Relaxed structures: P42/mnm MgF2(100) on P-3m1 HfS2(0001)

4 cells of MgF2(100) on 5 of HfS2(0001), with [001] along [1-100]; the film is strained by +3.9% and −1.1% in the plane and −1.0% along its normal. The learned potential PET-MAD placed the film on the substrate, for up to three pairs of terminations. DFT then relaxed up to 6 Å on each side of the interface, with the rest of the substrate held and the rest of the film rigid, and the same atoms of each slab alone.

The interface (64 F, 20 Hf, 32 Mg and 40 S atoms), relaxed in r2SCAN+rVV10:
156
Lattice="0 6.287 0 -9.0746 -3.1435 0 0 0 56" pbc="T T F"
S -7.261 -2.104 7.549
S -5.446 1.04 7.549
S -1.817 1.04 7.549
S -3.631 4.183 7.549
S -0.002 4.183 7.549
Hf -7.265 -0.014 8.985
Hf -3.635 -0.014 8.985
Hf -5.45 3.13 8.985
Hf -1.82 3.13 8.985
Hf -0.005 6.273 8.985
S -5.448 -1.055 10.42
S -7.263 2.088 10.42
S -3.633 2.088 10.42
S -0.003 2.088 10.42
S -1.818 5.232 10.42
S -7.26 -2.096 13.431
S -5.445 1.048 13.431
S -1.815 1.048 13.431
S -3.63 4.191 13.431
S 0 4.191 13.431
Hf -7.26 0 14.867
Hf -3.63 0 14.867
Hf 0 0 14.867
Hf -5.445 3.144 14.867
Hf -1.815 3.143 14.867
S -5.445 -1.048 16.302
S -7.26 2.096 16.302
S -3.63 2.096 16.302
S 0 2.096 16.302
S -1.815 5.239 16.302
S -7.26 -2.096 19.316
S -5.445 1.048 19.316
S -1.815 1.048 19.316
S -3.63 4.191 19.316
S 0 4.191 19.316
Hf -7.26 0 20.752
Hf -3.63 0 20.752
Hf 0 0 20.752
Hf -5.445 3.144 20.752
Hf -1.815 3.143 20.752
S -5.445 -1.048 22.188
S -7.26 2.096 22.188
S -3.63 2.096 22.188
S 0 2.096 22.188
S -1.815 5.239 22.188
S -7.272 -2.096 25.201
S -5.468 1.046 25.196
S -1.832 1.058 25.192
S -3.651 4.173 25.204
S -0.021 4.172 25.203
Hf -7.276 -0.005 26.645
Hf -3.644 -0.006 26.618
Hf -5.468 3.129 26.644
Hf -0.021 6.275 26.617
Hf -1.838 3.136 26.653
S -1.835 5.245 28.033
S -5.448 -1.051 28.054
S -7.294 2.095 28.065
S -3.655 2.085 28.093
S -0.011 2.084 28.087
F -6.16 0.536 30.591
F -1.625 0.526 30.591
F -6.18 3.662 30.607
F -1.632 3.665 30.601
Mg -5.503 -1.044 31.473
Mg -5.487 2.099 31.485
Mg -0.95 2.096 31.47
Mg -0.961 5.24 31.487
F -8.946 -2.62 32.288
F -8.943 0.527 32.287
F -4.413 0.525 32.291
F -4.41 3.672 32.287
F -6.745 -1.045 32.958
F -6.739 2.096 32.964
F -2.203 2.096 32.955
F -2.204 5.24 32.965
Mg -7.692 -2.619 33.79
Mg -7.693 0.526 33.792
Mg -3.155 0.526 33.791
Mg -3.155 3.667 33.789
F -8.618 -1.046 34.655
F -4.083 -1.047 34.656
F -8.62 2.098 34.655
F -4.085 2.097 34.651
F -6.341 0.523 35.209
F -1.807 0.524 35.211
F -6.343 3.668 35.211
F -1.807 3.668 35.212
Mg -5.429 -1.047 36.081
Mg -5.429 2.097 36.081
Mg -0.892 2.097 36.081
Mg -0.892 5.24 36.081
F -9.069 -2.622 36.96
F -9.069 0.522 36.96
F -4.532 0.522 36.96
F -4.532 3.665 36.96
F -6.803 -1.05 37.468
F -6.803 2.094 37.468
F -2.265 2.094 37.468
F -2.265 5.238 37.468
Mg -7.698 -2.619 38.35
Mg -7.698 0.525 38.35
Mg -3.161 0.525 38.35
Mg -3.161 3.668 38.35
F -8.594 -1.045 39.233
F -4.057 -1.045 39.233
F -8.594 2.099 39.233
F -4.057 2.099 39.233
F -6.329 0.528 39.741
F -1.792 0.528 39.741
F -6.329 3.672 39.741
F -1.792 3.672 39.741
Mg -5.429 -1.047 40.621
Mg -5.429 2.097 40.621
Mg -0.892 2.097 40.621
Mg -0.892 5.24 40.621
F -9.069 -2.622 41.501
F -9.069 0.522 41.501
F -4.532 0.522 41.501
F -4.532 3.665 41.501
F -6.803 -1.05 42.008
F -6.803 2.094 42.008
F -2.265 2.094 42.008
F -2.265 5.238 42.008
Mg -7.698 -2.619 42.89
Mg -7.698 0.525 42.89
Mg -3.161 0.525 42.89
Mg -3.161 3.668 42.89
F -8.605 -1.048 43.771
F -4.067 -1.048 43.771
F -8.605 2.096 43.771
F -4.067 2.096 43.771
F -6.341 0.523 44.304
F -1.804 0.523 44.304
F -6.341 3.667 44.304
F -1.804 3.667 44.304
Mg -5.431 -1.049 45.179
Mg -5.431 2.095 45.179
Mg -0.893 2.095 45.179
Mg -0.893 5.238 45.179
F -9.035 -2.621 46.043
F -9.035 0.523 46.043
F -4.498 0.523 46.043
F -4.498 3.666 46.043
F -6.706 -1.047 46.659
F -6.706 2.097 46.659
F -2.169 2.097 46.659
F -2.169 5.24 46.659
Mg -7.768 -2.621 47.507
Mg -7.768 0.523 47.507
Mg -3.23 0.523 47.507
Mg -3.23 3.666 47.507
F -8.366 -1.05 48.451
F -3.828 -1.05 48.451
F -8.366 2.093 48.451
F -3.828 2.093 48.451

The strained slab of P42/mnm MgF2(100) alone (64 F and 32 Mg atoms), relaxed in r2SCAN+rVV10:
96
Lattice="0 6.287 0 -9.0746 -3.1435 0 0 0 32" pbc="T T F"
F -6.107 0.523 7.052
F -1.57 0.524 7.052
F -6.107 3.667 7.052
F -1.57 3.667 7.052
Mg -5.499 -1.048 7.98
Mg -5.499 2.095 7.98
Mg -0.962 2.095 7.98
Mg -0.962 5.239 7.98
F -8.971 -2.619 8.825
F -8.971 0.524 8.825
F -4.434 0.524 8.825
F -4.434 3.667 8.825
F -6.763 -1.048 9.445
F -6.763 2.096 9.445
F -2.226 2.096 9.445
F -2.226 5.239 9.445
Mg -7.696 -2.62 10.302
Mg -7.696 0.524 10.302
Mg -3.159 0.524 10.302
Mg -3.159 3.668 10.302
F -8.608 -1.048 11.178
F -4.071 -1.048 11.178
F -8.608 2.096 11.178
F -4.071 2.096 11.178
F -6.338 0.525 11.717
F -1.8 0.525 11.717
F -6.338 3.668 11.717
F -1.801 3.668 11.717
Mg -5.429 -1.047 12.595
Mg -5.429 2.097 12.595
Mg -0.892 2.097 12.595
Mg -0.892 5.24 12.595
F -9.069 -2.622 13.475
F -9.069 0.522 13.475
F -4.532 0.522 13.475
F -4.532 3.665 13.475
F -6.803 -1.05 13.982
F -6.803 2.094 13.982
F -2.265 2.094 13.982
F -2.265 5.238 13.982
Mg -7.698 -2.619 14.865
Mg -7.698 0.525 14.865
Mg -3.161 0.525 14.865
Mg -3.161 3.668 14.865
F -8.594 -1.045 15.748
F -4.057 -1.045 15.748
F -8.594 2.099 15.748
F -4.057 2.099 15.748
F -6.329 0.528 16.256
F -1.792 0.528 16.256
F -6.329 3.672 16.256
F -1.792 3.672 16.256
Mg -5.429 -1.047 17.136
Mg -5.429 2.097 17.136
Mg -0.892 2.097 17.136
Mg -0.892 5.24 17.136
F -9.069 -2.622 18.016
F -9.069 0.522 18.016
F -4.532 0.522 18.016
F -4.532 3.665 18.016
F -6.803 -1.05 18.523
F -6.803 2.094 18.523
F -2.265 2.094 18.523
F -2.265 5.238 18.523
Mg -7.698 -2.619 19.405
Mg -7.698 0.525 19.405
Mg -3.161 0.525 19.405
Mg -3.161 3.668 19.405
F -8.605 -1.048 20.286
F -4.067 -1.048 20.286
F -8.605 2.096 20.286
F -4.067 2.096 20.286
F -6.341 0.523 20.819
F -1.804 0.523 20.819
F -6.341 3.667 20.819
F -1.804 3.667 20.819
Mg -5.431 -1.049 21.694
Mg -5.431 2.095 21.694
Mg -0.893 2.095 21.694
Mg -0.893 5.238 21.694
F -9.035 -2.621 22.558
F -9.035 0.523 22.558
F -4.498 0.523 22.558
F -4.498 3.666 22.558
F -6.706 -1.047 23.174
F -6.706 2.097 23.174
F -2.169 2.097 23.174
F -2.169 5.24 23.174
Mg -7.768 -2.621 24.022
Mg -7.768 0.523 24.022
Mg -3.23 0.523 24.022
Mg -3.23 3.666 24.022
F -8.366 -1.05 24.966
F -3.828 -1.05 24.966
F -8.366 2.093 24.966
F -3.828 2.093 24.966
